Relaxed point defects in ZnIn2Te4 (I-4)

Each is one defect in a periodic cell, named by the atoms that it adds and removes. Nearby atoms may have rearranged, and its site needn't be the most stable one. Unless it was free, the lattice is the bulk crystal's, which may come from another functional.

One interstitial H atom (HIn16Te32Zn8, charge +1), loosely relaxed in r2SCAN:
57
Lattice="-12.4231 0 0 0 -12.4231 0 -6.2116 -6.2116 12.4709" pbc="T T T"
Zn -6.175 -0.036 0.015
Te -11.035 -10.838 1.329
Te -4.553 -11.11 1.646
Te -1.625 -7.558 1.582
Te -7.816 -7.529 1.631
Te -10.76 -4.897 1.642
Te -4.557 -4.878 1.636
Te -7.837 -1.362 1.619
Te -1.653 -1.373 1.615
H -9.974 -11.746 2.287
In -6.183 -9.319 3.091
In -12.41 -3.124 3.082
In -6.197 -3.12 3.105
In -12.522 -9.193 3.268
Te -10.667 -13.904 4.568
Te -4.446 -13.923 4.594
Te -14.189 -10.962 4.608
Te -7.971 -10.912 4.575
Te -10.631 -7.679 4.624
Te -4.447 -7.68 4.577
Te -14.18 -4.719 4.579
Te -7.955 -4.734 4.59
In -12.401 -12.439 6.229
In -6.22 -12.437 6.189
Zn -3.118 -9.297 6.222
In -12.43 -6.184 6.219
In -6.203 -6.217 6.222
Zn -15.508 -3.108 6.24
Zn -9.294 -3.099 6.208
Zn -9.296 -9.333 6.26
Te -4.763 -10.651 7.82
Te -13.863 -7.994 7.844
Te -10.95 -4.42 7.835
Te -13.872 -14.194 7.873
Te -7.659 -14.202 7.851
Te -10.941 -10.673 7.865
Te -7.66 -7.985 7.875
Te -4.729 -4.453 7.86
In -15.513 -12.382 9.273
In -9.304 -12.447 9.323
In -15.515 -6.229 9.291
In -9.339 -6.215 9.281
Te -13.722 -17.079 10.806
Te -7.577 -17.029 10.79
Te -17.263 -14.01 10.783
Te -11.065 -14.048 10.83
Te -13.754 -10.803 10.811
Te -7.558 -10.818 10.82
Te -17.236 -7.901 10.778
Te -11.069 -7.835 10.807
In -15.349 -15.384 12.288
Zn -6.365 -6.424 12.281
In -9.329 -15.562 12.448
In -9.333 -9.345 12.428
Zn -18.598 -12.406 12.455
Zn -12.388 -12.401 12.457
In -15.503 -9.356 12.461

One interstitial H atom (HIn16Te32Zn8, charge -1), loosely relaxed in r2SCAN:
57
Lattice="-12.4231 0 0 0 -12.4231 0 -6.2116 -6.2116 12.4709" pbc="T T T"
Zn -12.395 -12.323 -0.001
In -2.753 -3.315 0.338
H -1.565 -4.192 1.523
Te -4.589 -11.068 1.632
Te -7.86 -7.554 1.621
Te -1.621 -7.513 1.585
Te -10.726 -4.9 1.588
Te -7.856 -1.319 1.615
Te -10.755 -11.039 1.654
Te -4.69 -4.919 1.707
Te -1.61 -1.064 1.682
In -12.717 -3.294 2.816
In -12.443 -9.283 3.084
In -6.235 -9.32 3.104
In -6.276 -3.101 3.115
Te -10.823 -14.103 4.522
Te -4.487 -13.924 4.612
Te -14.184 -10.894 4.614
Te -8.007 -10.934 4.597
Te -10.7 -7.677 4.617
Te -4.478 -7.721 4.621
Te -8.01 -4.713 4.637
Te -14.265 -4.778 4.695
In -12.403 -12.477 6.14
Zn -9.408 -15.519 6.245
In -6.251 -12.428 6.215
Zn -9.34 -9.304 6.243
In -6.237 -6.211 6.223
Zn -3.128 -15.528 6.278
Zn -15.522 -9.307 6.272
In -12.45 -6.208 6.27
Te -10.979 -10.694 7.826
Te -13.888 -14.18 7.862
Te -7.722 -14.199 7.851
Te -4.754 -10.678 7.857
Te -13.884 -7.996 7.926
Te -7.689 -7.983 7.872
Te -10.948 -4.504 7.931
Te -4.77 -4.466 7.889
In -15.531 -12.431 9.323
In -9.326 -12.41 9.333
In -15.526 -6.21 9.348
In -9.349 -6.295 9.43
Te -7.498 -10.826 10.749
Te -7.58 -16.978 10.806
Te -17.249 -14.099 10.796
Te -11.084 -14.011 10.848
Te -13.79 -10.79 10.808
Te -13.731 -17.067 10.851
Te -17.303 -7.793 10.853
Te -10.883 -8.002 11.025
In -15.488 -15.548 12.445
Zn -18.574 -12.425 12.402
In -15.53 -9.299 12.446
Zn -12.344 -6.312 12.439
In -9.322 -15.514 12.461
Zn -12.46 -12.393 12.469

One interstitial H atom (HIn16Te32Zn8, atomic moments summing to 0.6 μB), loosely relaxed in r2SCAN:
57
Lattice="-12.4231 0 0 0 -12.4231 0 -6.2116 -6.2116 12.4709" pbc="T T T"
Te -11.081 -10.791 1.267
Te -4.555 -11.1 1.626
Te -1.628 -7.554 1.61
Te -7.796 -7.516 1.63
Te -10.763 -4.896 1.621
Te -4.579 -4.865 1.633
Te -1.631 -1.374 1.609
Te -7.846 -1.334 1.607
H -10.045 -11.699 2.262
In -6.176 -9.307 3.081
In -12.404 -3.127 3.079
In -6.218 -3.112 3.115
In -12.53 -9.259 3.311
Te -10.673 -13.903 4.571
Te -4.451 -13.899 4.592
Te -7.962 -10.897 4.578
Te -4.435 -7.695 4.59
Te -10.63 -7.643 4.634
Te -14.169 -4.718 4.589
Te -7.993 -4.737 4.587
Te -14.288 -11.002 4.658
Zn -15.509 -15.515 6.227
In -12.428 -12.434 6.219
In -6.214 -12.422 6.208
In -12.416 -6.181 6.246
In -6.21 -6.212 6.2
Zn -9.312 -3.113 6.219
Zn -9.292 -9.299 6.251
Zn -3.15 -9.325 6.268
Te -7.668 -14.208 7.838
Te -10.936 -10.67 7.843
Te -13.872 -8.006 7.839
Te -4.725 -4.453 7.841
Te -13.886 -14.189 7.876
Te -4.802 -10.644 7.881
Te -7.657 -7.968 7.879
Te -10.96 -4.402 7.872
In -15.538 -12.396 9.299
In -9.293 -12.436 9.307
In -15.495 -6.22 9.282
In -9.345 -6.214 9.3
Te -13.621 -17.097 10.697
Te -7.57 -17.042 10.803
Te -17.253 -14.042 10.799
Te -11.046 -14.034 10.83
Te -13.756 -10.809 10.809
Te -7.527 -10.833 10.802
Te -17.223 -7.9 10.757
Te -11.056 -7.857 10.814
In -15.281 -15.457 12.276
Zn -6.315 -6.424 12.308
In -9.303 -9.371 12.431
In -9.302 -15.543 12.456
Zn -18.6 -12.449 12.453
Zn -12.384 -12.403 12.46
In -15.496 -9.345 12.456
Zn -12.382 -6.248 12.459
